Relaxed structures: LaTa2Fe3

Films of LaTa2Fe3 were cut with (110) or (101) faces. Each has the bulk's composition, and bare surfaces. Indices refer to the conventional cell of the ordered crystal (P4/mmm). The in-plane lattice was held at the bulk's, and all atoms relaxed.

LaTa2Fe3 (P4/mmm), relaxed in r2SCAN+rVV10:
{"group": "P4/mmm", "cell": {"a": 3.045, "c": 10.268}, "sites": [["Fe", "1d", 0.5, 0.5, 0.5], ["Fe", "2h", 0.5, 0.5, 0.2242], ["La", "1a", 0, 0, 0], ["Ta", "2g", 0, 0, 0.3472]]}

The (110) surface of LaTa2Fe3 (P4/mmm), 10.7 Å film, spin-polarized, relaxed in r2SCAN:
30
Lattice="10.3084 0 0 0 4.3216 0 0 0 21.5787" pbc="T T F"
La 0 2.161 5.638
Fe 2.216 0 6.448
Fe 8.093 0 6.448
Ta 3.641 2.161 6.415
Ta 6.667 2.161 6.415
Fe 5.154 0 6.577
La 0 0 8.422
Fe 2.241 2.161 8.462
Fe 5.154 2.161 8.545
Fe 8.067 2.161 8.462
Ta 3.587 0 8.625
Ta 6.722 0 8.625
Fe 2.232 0 10.789
Fe 5.154 0 10.789
Fe 8.077 0 10.789
La 0 2.161 10.789
Ta 3.584 2.161 10.789
Ta 6.724 2.161 10.789
Ta 3.587 0 12.953
Ta 6.722 0 12.953
Fe 5.154 2.161 13.034
Fe 2.241 2.161 13.117
Fe 8.067 2.161 13.117
La 0 0 13.157
Fe 5.154 0 15.002
Fe 2.216 0 15.131
Fe 8.093 0 15.131
Ta 3.641 2.161 15.164
Ta 6.667 2.161 15.164
La 0 2.161 15.94

The (110) surface of LaTa2Fe3 (P4/mmm), 10.7 Å film, spin-polarized, relaxed in PBEsol:
30
Lattice="10.1787 0 0 0 4.2893 0 0 0 21.5787" pbc="T T F"
La 0 2.145 5.822
Ta 3.55 2.145 6.53
Ta 6.629 2.145 6.53
Fe 2.165 0 6.667
Fe 5.089 0 6.748
Fe 8.014 0 6.667
La 0 0 8.486
Fe 2.231 2.145 8.574
Fe 7.948 2.145 8.574
Ta 3.532 0 8.661
Ta 6.647 0 8.661
Fe 5.089 2.145 8.664
Fe 2.204 0 10.789
Fe 5.089 0 10.789
Fe 7.975 0 10.789
La 0 2.145 10.789
Ta 3.509 2.145 10.789
Ta 6.67 2.145 10.789
Ta 3.532 0 12.918
Ta 6.647 0 12.918
Fe 5.089 2.145 12.915
Fe 2.231 2.145 13.005
Fe 7.948 2.145 13.005
La 0 0 13.092
Fe 5.089 0 14.831
Fe 2.165 0 14.912
Fe 8.014 0 14.912
Ta 3.55 2.145 15.048
Ta 6.629 2.145 15.048
La 0 2.145 15.756

The (101) surface of LaTa2Fe3 (P4/mmm), 11.6 Å film, relaxed in r2SCAN:
24
Lattice="10.7517 0 0 0 3.0558 0 0 0 23.7351" pbc="T T F"
Ta 6.384 0 6.738
Fe 1.897 1.528 6.859
La 10.285 0 7.198
Fe 4.68 1.528 7.714
Fe 7.322 1.528 8.269
Ta 2.721 0 8.463
Ta 5.643 0 9.544
Fe 0.948 1.528 9.478
La 9.109 0 10.278
Fe 3.663 1.528 10.477
Ta 1.705 0 11.335
Fe 6.385 1.528 11.379
Ta 4.663 0 12.4
Fe 10.735 1.528 12.356
Fe 2.705 1.528 13.259
La 8.011 0 13.457
Ta 0.725 0 14.191
Fe 5.42 1.528 14.257
Ta 3.647 0 15.272
Fe 9.798 1.528 15.466
Fe 1.688 1.528 16.021
La 6.835 0 16.538
Fe 4.471 1.528 16.876
Ta 10.736 0 16.997

The (101) surface of LaTa2Fe3 (P4/mmm), 11.6 Å film, relaxed in PBEsol:
24
Lattice="10.621 0 0 0 3.033 0 0 0 23.7351" pbc="T T F"
Ta 6.344 0 6.771
Fe 1.76 1.517 6.934
La 10.119 0 7.18
Fe 4.641 1.517 7.734
Fe 7.292 1.517 8.307
Ta 2.681 0 8.49
Fe 0.895 1.517 9.497
Ta 5.594 0 9.562
La 9.012 0 10.283
Fe 3.62 1.517 10.475
Ta 1.679 0 11.337
Fe 6.341 1.517 11.388
Fe 10.57 1.517 12.347
Ta 4.611 0 12.398
Fe 2.671 1.517 13.26
La 7.899 0 13.452
Ta 0.696 0 14.173
Fe 5.396 1.517 14.238
Ta 3.61 0 15.245
Fe 9.619 1.517 15.428
Fe 1.649 1.517 16.001
La 6.792 0 16.555
Fe 4.53 1.517 16.802
Ta 10.567 0 16.964

The (101) surface of LaTa2Fe3 (P4/mmm), 11.6 Å film, relaxed in r2SCAN+rVV10:
24
Lattice="10.7102 0 0 0 3.0449 0 0 0 23.7351" pbc="T T F"
Ta 6.358 0 6.743
Fe 1.89 1.522 6.87
La 10.227 0 7.218
Fe 4.66 1.522 7.719
Fe 7.3 1.522 8.282
Ta 2.706 0 8.473
Ta 5.622 0 9.548
Fe 0.936 1.522 9.484
La 9.067 0 10.288
Fe 3.647 1.522 10.48
Ta 1.696 0 11.338
Fe 6.367 1.522 11.378
Ta 4.648 0 12.397
Fe 10.686 1.522 12.357
Fe 2.696 1.522 13.255
La 7.986 0 13.447
Ta 0.721 0 14.188
Fe 5.407 1.522 14.251
Ta 3.637 0 15.262
Fe 9.753 1.522 15.454
Fe 1.683 1.522 16.016
La 6.827 0 16.517
Fe 4.453 1.522 16.865
Ta 10.695 0 16.992
